Relaxed surfaces of Rh6Pd30Te23 (P1)

Miller indices refer to the conventional cell with roughly a = 9.4 Å, b = 9.4 Å, c = 14.2 Å, alpha = 91.0°, beta = 91.0°, gamma = 91.1°. A slab's termination, or an adsorbate's site, needn't be the most stable one. Unless it was free, the lattice is the bulk crystal's, which may come from another functional.

A (001) slab (30 Pd, 6 Rh and 23 Te atoms), relaxed in RPBE with the first 19 atoms held:
59
Lattice="9.6055 0 0 0.1356 9.6007 0 0 0 26.5484" pbc="T T F"
Te 0.806 3.937 12.032
Pd 3.255 2.684 12.134
Te 5.734 3.885 12.137
Pd 8.129 7.498 12.141
Pd 3.338 7.589 12.149
Te 5.745 8.833 12.092
Rh 8.093 2.693 12.151
Pd 0.941 6.345 13.249
Pd 0.871 1.545 13.343
Rh 5.687 1.537 13.335
Pd 5.71 6.355 13.339
Te 3.312 1.427 14.534
Te 8.075 1.522 14.505
Pd 2.095 3.919 14.477
Rh 6.91 3.928 14.497
Te 8.189 6.251 14.528
Pd 2.062 8.736 14.477
Pd 6.963 8.691 14.512
Te 3.302 6.352 14.574
Te 1.099 3.823 7.18
Te 5.912 3.839 7.203
Te 1.175 8.635 7.218
Te 5.965 8.646 7.189
Pd 3.577 7.485 7.44
Pd 3.511 2.697 7.49
Pd 8.313 2.705 7.533
Pd 8.376 7.537 7.491
Pd 1.044 1.439 8.503
Pd 5.858 1.438 8.518
Pd 1.111 6.234 8.487
Pd 5.923 6.26 8.493
Pd 2.141 3.835 9.725
Pd 7.021 8.647 9.737
Te 3.399 1.334 9.802
Pd 6.951 3.854 9.75
Te 8.317 6.216 9.827
Te 3.461 6.26 9.81
Pd 2.188 8.64 9.75
Te 8.261 1.372 9.881
Te 5.587 4.048 16.791
Te 5.579 8.812 16.849
Pd 3.2 2.732 16.896
Pd 8.034 2.733 16.904
Te 0.783 4.099 16.88
Pd 8.059 7.483 16.881
Rh 3.235 7.567 16.917
Te 0.846 8.773 16.911
Pd 5.618 1.652 18.114
Rh 0.859 6.424 18.127
Pd 5.671 6.435 18.149
Pd 0.776 1.681 18.177
Pd 6.917 4.101 19.12
Rh 2.159 8.883 19.106
Pd 7.015 8.877 19.112
Pd 2.173 4.065 19.176
Te 3.21 1.573 19.405
Te 3.202 6.518 19.358
Te 8.142 6.453 19.432
Te 7.999 1.676 19.457

A (001) slab with H added as an adsorbate (1 H, 30 Pd, 6 Rh and 23 Te atoms), relaxed in RPBE with the first 39 atoms held:
60
Lattice="0.1356 9.6007 0 -9.6055 0 0 0 0 26.5484" pbc="T T F"
Te -8.507 3.823 5.93
Te -3.64 8.646 5.939
Te -3.693 3.839 5.953
Te -8.43 8.635 5.968
Pd -6.094 2.697 6.24
Pd -6.028 7.485 6.19
Pd -1.229 7.537 6.241
Pd -1.292 2.705 6.283
Pd -8.495 6.234 7.237
Pd -3.683 6.26 7.243
Pd -8.561 1.439 7.253
Pd -3.748 1.438 7.268
Pd -7.464 3.835 8.475
Pd -2.654 3.854 8.5
Pd -7.417 8.64 8.5
Pd -2.585 8.647 8.487
Te -6.206 1.334 8.552
Te -1.344 1.372 8.631
Te -1.288 6.216 8.577
Te -6.144 6.26 8.56
Te -8.8 3.937 10.782
Te -3.861 8.833 10.842
Pd -6.35 2.684 10.884
Rh -1.512 2.693 10.901
Te -3.872 3.885 10.887
Pd -1.477 7.498 10.891
Pd -6.267 7.589 10.899
Pd -8.665 6.345 11.999
Pd -8.734 1.545 12.093
Rh -3.919 1.537 12.085
Pd -3.895 6.355 12.089
Pd -7.51 3.919 13.227
Rh -2.695 3.928 13.247
Pd -7.543 8.736 13.227
Te -6.293 1.427 13.284
Te -1.53 1.522 13.255
Te -1.416 6.251 13.278
Te -6.304 6.352 13.324
Pd -2.642 8.691 13.262
Te -4.028 4.019 15.52
Pd -1.535 7.495 15.644
Te -8.753 8.783 15.637
Te -4.043 8.798 15.575
Pd -6.424 2.736 15.659
Pd -1.567 2.736 15.661
Te -8.825 4.129 15.672
Rh -6.392 7.551 15.669
Pd -4.006 1.633 16.839
Pd -3.931 6.407 16.822
Pd -8.833 1.68 16.94
Rh -8.776 6.487 17.022
Pd -2.744 4.061 17.87
Rh -7.484 8.856 17.896
Pd -2.659 8.852 17.867
Pd -7.44 4.077 17.965
Te -6.322 6.495 18.101
Te -6.403 1.571 18.171
Te -1.634 1.641 18.192
Te -1.571 6.419 18.218
H -8.772 7.753 18.245

A (001) slab with H added as an adsorbate (1 H, 30 Pd, 6 Rh and 23 Te atoms), relaxed in RPBE with the first 39 atoms held:
60
Lattice="0.1356 9.6007 0 -9.6055 0 0 0 0 26.5484" pbc="T T F"
Te -8.507 3.823 5.93
Te -3.64 8.646 5.939
Te -3.693 3.839 5.953
Te -8.43 8.635 5.968
Pd -6.094 2.697 6.24
Pd -6.028 7.485 6.19
Pd -1.229 7.537 6.241
Pd -1.292 2.705 6.283
Pd -8.495 6.234 7.237
Pd -3.683 6.26 7.243
Pd -8.561 1.439 7.253
Pd -3.748 1.438 7.268
Pd -7.464 3.835 8.475
Pd -2.654 3.854 8.5
Pd -7.417 8.64 8.5
Pd -2.585 8.647 8.487
Te -6.206 1.334 8.552
Te -1.344 1.372 8.631
Te -1.288 6.216 8.577
Te -6.144 6.26 8.56
Te -8.8 3.937 10.782
Te -3.861 8.833 10.842
Pd -6.35 2.684 10.884
Rh -1.512 2.693 10.901
Te -3.872 3.885 10.887
Pd -1.477 7.498 10.891
Pd -6.267 7.589 10.899
Pd -8.665 6.345 11.999
Pd -8.734 1.545 12.093
Rh -3.919 1.537 12.085
Pd -3.895 6.355 12.089
Pd -7.51 3.919 13.227
Rh -2.695 3.928 13.247
Pd -7.543 8.736 13.227
Te -6.293 1.427 13.284
Te -1.53 1.522 13.255
Te -1.416 6.251 13.278
Te -6.304 6.352 13.324
Pd -2.642 8.691 13.262
Te -4.033 4.075 15.523
Pd -1.539 7.499 15.63
Te -8.731 8.753 15.645
Te -4.035 8.83 15.574
Pd -6.442 2.744 15.664
Pd -1.576 2.74 15.679
Te -8.828 4.096 15.67
Rh -6.362 7.546 15.661
Pd -4.007 1.685 16.818
Rh -8.747 6.446 16.909
Pd -3.942 6.467 16.872
Pd -8.884 1.708 17.084
Pd -2.626 8.913 17.845
Pd -2.734 4.156 17.862
Rh -7.429 8.97 17.873
Pd -7.418 4.103 17.959
Te -6.397 6.559 18.132
H -8.92 0.244 18.242
Te -6.34 1.647 18.189
Te -1.481 6.498 18.186
Te -1.719 1.741 18.268

A (001) slab with H added as an adsorbate (1 H, 30 Pd, 6 Rh and 23 Te atoms), relaxed in RPBE with the first 39 atoms held:
60
Lattice="0.1356 9.6007 0 -9.6055 0 0 0 0 26.5484" pbc="T T F"
Te -8.507 3.823 5.93
Te -3.64 8.646 5.939
Te -3.693 3.839 5.953
Te -8.43 8.635 5.968
Pd -6.094 2.697 6.24
Pd -6.028 7.485 6.19
Pd -1.229 7.537 6.241
Pd -1.292 2.705 6.283
Pd -8.495 6.234 7.237
Pd -3.683 6.26 7.243
Pd -8.561 1.439 7.253
Pd -3.748 1.438 7.268
Pd -7.464 3.835 8.475
Pd -2.654 3.854 8.5
Pd -7.417 8.64 8.5
Pd -2.585 8.647 8.487
Te -6.206 1.334 8.552
Te -1.344 1.372 8.631
Te -1.288 6.216 8.577
Te -6.144 6.26 8.56
Te -8.8 3.937 10.782
Te -3.861 8.833 10.842
Pd -6.35 2.684 10.884
Rh -1.512 2.693 10.901
Te -3.872 3.885 10.887
Pd -1.477 7.498 10.891
Pd -6.267 7.589 10.899
Pd -8.665 6.345 11.999
Pd -8.734 1.545 12.093
Rh -3.919 1.537 12.085
Pd -3.895 6.355 12.089
Pd -7.51 3.919 13.227
Rh -2.695 3.928 13.247
Pd -7.543 8.736 13.227
Te -6.293 1.427 13.284
Te -1.53 1.522 13.255
Te -1.416 6.251 13.278
Te -6.304 6.352 13.324
Pd -2.642 8.691 13.262
Te -4.014 4.071 15.542
Pd -1.521 7.515 15.635
Te -4.039 8.813 15.59
Pd -6.413 2.765 15.665
Pd -1.552 2.753 15.655
Te -8.813 4.153 15.659
Rh -6.348 7.492 15.673
Te -8.706 8.793 15.682
Pd -8.8 1.722 16.941
Pd -4.004 1.681 16.855
Pd -3.927 6.446 16.899
Rh -8.725 6.48 16.925
Pd -2.688 4.117 17.878
Pd -2.628 8.896 17.86
Rh -7.307 9.009 17.864
Pd -7.447 4.14 17.96
Te -6.357 1.725 18.241
Te -1.619 1.688 18.184
Te -1.476 6.483 18.189
Te -6.386 6.579 18.185
H -8.353 9.187 19.01
